Relaxed structures from a DFT study of these cases:
- the P-S pair (P on Cu's site and S on Cu's site) in Cu (Fm-3m); 108-site supercell
- P on Cu's site in Cu (Fm-3m); 108-site supercell
- S on Cu's site in Cu (Fm-3m); 108-site supercell

They can include metastable forms, forms that only their symmetry keeps from distorting, and reference structures, such as a clean host or a free molecule. Many lattices were held, and may come from another functional. Learned potentials proposed many of the starting structures, and made any amorphous part.

A supercell with P in place of Cu and S in place of Cu (106 Cu, 1 P and 1 S atoms), relaxed in r2SCAN:
108
Lattice="0 0 10.7158 10.7158 0 0 0 10.7158 0" pbc="T T T"
Cu 0.04 0.026 0
Cu 3.538 0.014 0
P 6.975 0.169 0
Cu 1.796 1.806 0
Cu 5.323 1.821 0
Cu 8.917 1.803 0
Cu 0.011 3.573 0
Cu 3.57 3.574 0
Cu 7.13 3.606 0
Cu 1.806 5.337 0
Cu 5.338 5.348 0
Cu 8.939 5.315 0
Cu 0.085 7.059 0
Cu 3.571 7.133 0
Cu 7.118 7.103 0
S 9.195 8.665 0
Cu 1.828 8.921 0
Cu 5.341 8.943 0
Cu 1.794 0.007 1.8
Cu 5.337 0.011 1.804
Cu 8.915 0.025 1.782
Cu 0 1.791 1.789
Cu 3.565 1.798 1.804
Cu 7.133 1.807 1.804
Cu 1.792 3.571 1.802
Cu 5.346 3.579 1.804
Cu 8.932 3.575 1.798
Cu 0.014 5.339 1.808
Cu 3.573 5.352 1.802
Cu 7.137 5.35 1.8
Cu 1.805 7.13 1.808
Cu 5.353 7.144 1.789
Cu 8.926 7.11 1.824
Cu 0.033 8.933 1.824
Cu 3.569 8.928 1.798
Cu 7.119 8.945 1.782
Cu 3.57 0.004 3.582
Cu 7.145 -0.001 3.597
Cu 10.713 0.005 3.569
Cu 1.787 1.788 3.582
Cu 5.353 1.791 3.585
Cu 8.931 1.796 3.577
Cu 0.008 3.568 3.583
Cu 3.571 3.573 3.588
Cu 7.14 3.574 3.582
Cu 1.792 5.352 3.587
Cu 5.356 5.357 3.582
Cu 8.933 5.352 3.585
Cu 0.006 7.138 3.587
Cu 3.576 7.136 3.583
Cu 7.138 7.147 3.569
Cu 1.792 8.926 3.585
Cu 5.348 8.929 3.577
Cu 8.921 8.939 3.592
Cu 1.785 0.002 5.358
Cu 5.349 0.002 5.358
Cu 8.939 0.013 5.358
Cu 0.005 1.786 5.358
Cu 3.569 1.789 5.358
Cu 7.142 1.794 5.358
Cu 1.79 3.57 5.358
Cu 5.355 3.575 5.358
Cu 8.935 3.573 5.358
Cu 0.006 5.352 5.358
Cu 3.574 5.354 5.358
Cu 7.142 5.359 5.358
Cu 1.792 7.138 5.358
Cu 5.358 7.139 5.358
Cu 8.929 7.139 5.358
Cu 0.004 8.931 5.358
Cu 3.571 8.925 5.358
Cu 7.131 8.921 5.358
Cu 3.57 0.004 7.134
Cu 7.145 -0.001 7.119
Cu 10.713 0.005 7.146
Cu 1.787 1.788 7.134
Cu 5.353 1.791 7.131
Cu 8.931 1.796 7.139
Cu 0.008 3.568 7.133
Cu 3.571 3.573 7.128
Cu 7.14 3.574 7.134
Cu 1.792 5.352 7.129
Cu 5.356 5.357 7.134
Cu 8.933 5.352 7.131
Cu 0.006 7.138 7.129
Cu 3.576 7.136 7.133
Cu 7.138 7.147 7.146
Cu 1.792 8.926 7.131
Cu 5.348 8.929 7.139
Cu 8.921 8.939 7.124
Cu 1.794 0.007 8.916
Cu 5.337 0.011 8.911
Cu 8.915 0.025 8.934
Cu 0 1.791 8.926
Cu 3.565 1.798 8.912
Cu 7.133 1.807 8.911
Cu 1.792 3.571 8.914
Cu 5.346 3.579 8.912
Cu 8.932 3.575 8.918
Cu 0.014 5.339 8.908
Cu 3.573 5.352 8.914
Cu 7.137 5.35 8.916
Cu 1.805 7.13 8.908
Cu 5.353 7.144 8.926
Cu 8.926 7.11 8.891
Cu 0.033 8.933 8.891
Cu 3.569 8.928 8.918
Cu 7.119 8.945 8.934

A supercell with P in place of Cu and S in place of Cu (106 Cu, 1 P and 1 S atoms), relaxed in r2SCAN:
108
Lattice="0 0 10.7158 10.7158 0 0 0 10.7158 0" pbc="T T T"
S 3.47 0 0
P 7.16 0 0
Cu 10.714 0 0
Cu 1.756 1.825 0
Cu 5.388 1.826 0
Cu 8.93 1.792 0
Cu 3.571 3.603 0
Cu 7.158 3.612 0
Cu 10.706 3.574 0
Cu 1.771 5.358 0
Cu 5.359 5.358 0
Cu 8.945 5.358 0
Cu 3.571 7.112 0
Cu 7.158 7.104 0
Cu 10.706 7.141 0
Cu 1.756 8.891 0
Cu 5.388 8.89 0
Cu 8.93 8.924 0
Cu 1.756 0 1.825
Cu 5.388 0 1.826
Cu 8.93 0 1.792
Cu 3.577 1.812 1.812
Cu 7.147 1.795 1.795
Cu 10.709 1.794 1.794
Cu 1.782 3.58 1.794
Cu 5.361 3.58 1.793
Cu 8.931 3.575 1.794
Cu 3.565 5.358 1.802
Cu 7.153 5.358 1.804
Cu 10.712 5.358 1.794
Cu 1.782 7.136 1.794
Cu 5.361 7.136 1.793
Cu 8.931 7.14 1.794
Cu 3.577 8.904 1.812
Cu 7.147 8.921 1.795
Cu 10.709 8.922 1.794
Cu 3.571 0 3.603
Cu 7.158 0 3.612
Cu 10.706 0 3.574
Cu 1.782 1.794 3.58
Cu 5.361 1.793 3.58
Cu 8.931 1.794 3.575
Cu 3.568 3.583 3.583
Cu 7.148 3.577 3.577
Cu 10.714 3.579 3.579
Cu 1.778 5.358 3.579
Cu 5.361 5.358 3.579
Cu 8.934 5.358 3.58
Cu 3.568 7.133 3.583
Cu 7.148 7.139 3.577
Cu 10.714 7.137 3.579
Cu 1.782 8.922 3.58
Cu 5.361 8.923 3.58
Cu 8.931 8.922 3.575
Cu 1.771 0 5.358
Cu 5.359 0 5.358
Cu 8.945 0 5.358
Cu 3.565 1.802 5.358
Cu 7.153 1.804 5.358
Cu 10.712 1.794 5.358
Cu 1.778 3.579 5.358
Cu 5.361 3.579 5.358
Cu 8.934 3.58 5.358
Cu 3.567 5.358 5.358
Cu 7.15 5.358 5.358
Cu 10.713 5.358 5.358
Cu 1.778 7.136 5.358
Cu 5.361 7.137 5.358
Cu 8.934 7.136 5.358
Cu 3.565 8.914 5.358
Cu 7.153 8.912 5.358
Cu 10.712 8.922 5.358
Cu 3.571 0 7.112
Cu 7.158 0 7.104
Cu 10.706 0 7.141
Cu 1.782 1.794 7.136
Cu 5.361 1.793 7.136
Cu 8.931 1.794 7.14
Cu 3.568 3.583 7.133
Cu 7.148 3.577 7.139
Cu 10.714 3.579 7.137
Cu 1.778 5.358 7.136
Cu 5.361 5.358 7.137
Cu 8.934 5.358 7.136
Cu 3.568 7.133 7.133
Cu 7.148 7.139 7.139
Cu 10.714 7.137 7.137
Cu 1.782 8.922 7.136
Cu 5.361 8.923 7.136
Cu 8.931 8.922 7.14
Cu 1.756 0 8.891
Cu 5.388 0 8.89
Cu 8.93 0 8.924
Cu 3.577 1.812 8.904
Cu 7.147 1.795 8.921
Cu 10.709 1.794 8.922
Cu 1.782 3.58 8.922
Cu 5.361 3.58 8.923
Cu 8.931 3.575 8.922
Cu 3.565 5.358 8.914
Cu 7.153 5.358 8.912
Cu 10.712 5.358 8.922
Cu 1.782 7.136 8.922
Cu 5.361 7.136 8.923
Cu 8.931 7.14 8.922
Cu 3.577 8.904 8.904
Cu 7.147 8.921 8.921
Cu 10.709 8.922 8.922

A supercell with P in place of Cu and S in place of Cu (106 Cu, 1 P and 1 S atoms), relaxed in r2SCAN:
108
Lattice="0 0 10.7158 10.7158 0 0 0 10.7158 0" pbc="T T T"
Cu 1.793 1.798 0.011
Cu 5.34 1.795 0.014
Cu 8.929 1.785 0.034
Cu 0.006 3.577 0.004
Cu 3.57 3.581 0.008
Cu 7.139 3.602 0.007
Cu 1.792 5.363 0.007
Cu 5.345 5.364 0.003
Cu 8.942 5.365 0.011
Cu 0.009 7.142 0.008
Cu 3.577 7.149 0.004
Cu 7.141 7.116 0.003
Cu 1.792 8.917 0.003
Cu 5.359 8.931 -0.001
Cu 8.939 8.912 0.014
Cu 0.031 10.711 0.007
Cu 3.544 10.713 0.003
P 7.134 10.706 0.011
Cu 0.009 1.788 1.793
Cu 3.567 1.79 1.79
Cu 7.131 1.787 1.791
Cu 1.788 3.581 1.792
Cu 5.35 3.581 1.789
Cu 8.932 3.581 1.793
Cu 0.009 5.36 1.792
Cu 3.57 5.367 1.789
Cu 7.138 5.365 1.796
Cu 1.795 7.142 1.789
Cu 5.354 7.148 1.784
Cu 8.933 7.139 1.79
Cu 0.009 8.922 1.789
Cu 3.576 8.925 1.784
Cu 7.141 8.922 1.785
Cu 1.793 10.71 1.796
Cu 5.35 10.713 1.785
Cu 8.931 10.703 1.791
Cu 8.931 1.787 3.543
Cu 1.791 1.789 3.57
Cu 5.345 1.79 3.563
Cu 0.005 3.577 3.577
Cu 3.567 3.583 3.57
Cu 7.136 3.575 3.566
Cu 1.79 5.362 3.571
Cu 5.351 5.364 3.57
Cu 8.933 5.363 3.57
Cu 0.011 7.139 3.57
Cu 3.572 7.144 3.568
Cu 7.139 7.144 3.565
Cu 1.792 8.923 3.57
Cu 5.355 8.927 3.559
Cu 8.934 8.917 3.563
Cu 0.003 10.708 3.566
Cu 3.573 10.711 3.565
Cu 7.137 10.709 3.597
Cu 0.028 1.785 5.331
Cu 3.564 1.79 5.348
Cu 7.113 1.796 5.326
Cu 8.928 3.6 5.331
Cu 5.353 7.144 5.348
Cu 8.934 7.136 5.348
Cu 3.573 8.925 5.348
Cu 8.94 10.685 5.326
Cu 1.789 3.58 5.356
Cu 5.346 3.581 5.352
Cu 0.008 5.361 5.356
Cu 3.568 5.365 5.351
Cu 7.139 5.363 5.353
Cu 1.793 7.14 5.351
Cu 0.009 8.918 5.352
Cu 7.139 8.913 5.35
Cu 1.791 10.711 5.353
Cu 5.341 10.711 5.35
Cu 1.811 1.788 7.142
Cu 5.329 1.788 7.144
S 8.963 1.819 7.119
Cu 0.025 3.597 7.146
Cu 3.567 3.586 7.141
Cu 7.113 3.594 7.142
Cu 1.793 5.365 7.143
Cu 5.347 5.367 7.138
Cu 8.932 5.383 7.142
Cu 0.014 7.139 7.141
Cu 3.571 7.143 7.137
Cu 7.134 7.142 7.141
Cu 1.795 8.918 7.138
Cu 5.347 8.919 7.144
Cu 8.932 8.901 7.144
Cu 0.022 10.685 7.142
Cu 3.57 10.706 7.141
Cu 7.122 10.694 7.11
Cu 3.57 1.789 8.938
Cu 1.791 3.579 8.933
Cu 5.349 3.578 8.933
Cu 0.007 5.363 8.933
Cu 3.572 5.365 8.933
Cu 7.14 5.362 8.924
Cu 1.793 7.144 8.933
Cu 5.355 7.146 8.932
Cu 8.933 7.141 8.938
Cu 0.006 8.921 8.933
Cu 3.574 8.927 8.932
Cu 7.142 8.924 8.925
Cu 1.79 10.712 8.924
Cu 5.352 10.714 8.925
Cu 0.023 1.785 8.963
Cu 7.112 1.787 8.962
Cu 8.929 3.595 8.963
Cu 8.931 10.684 8.962
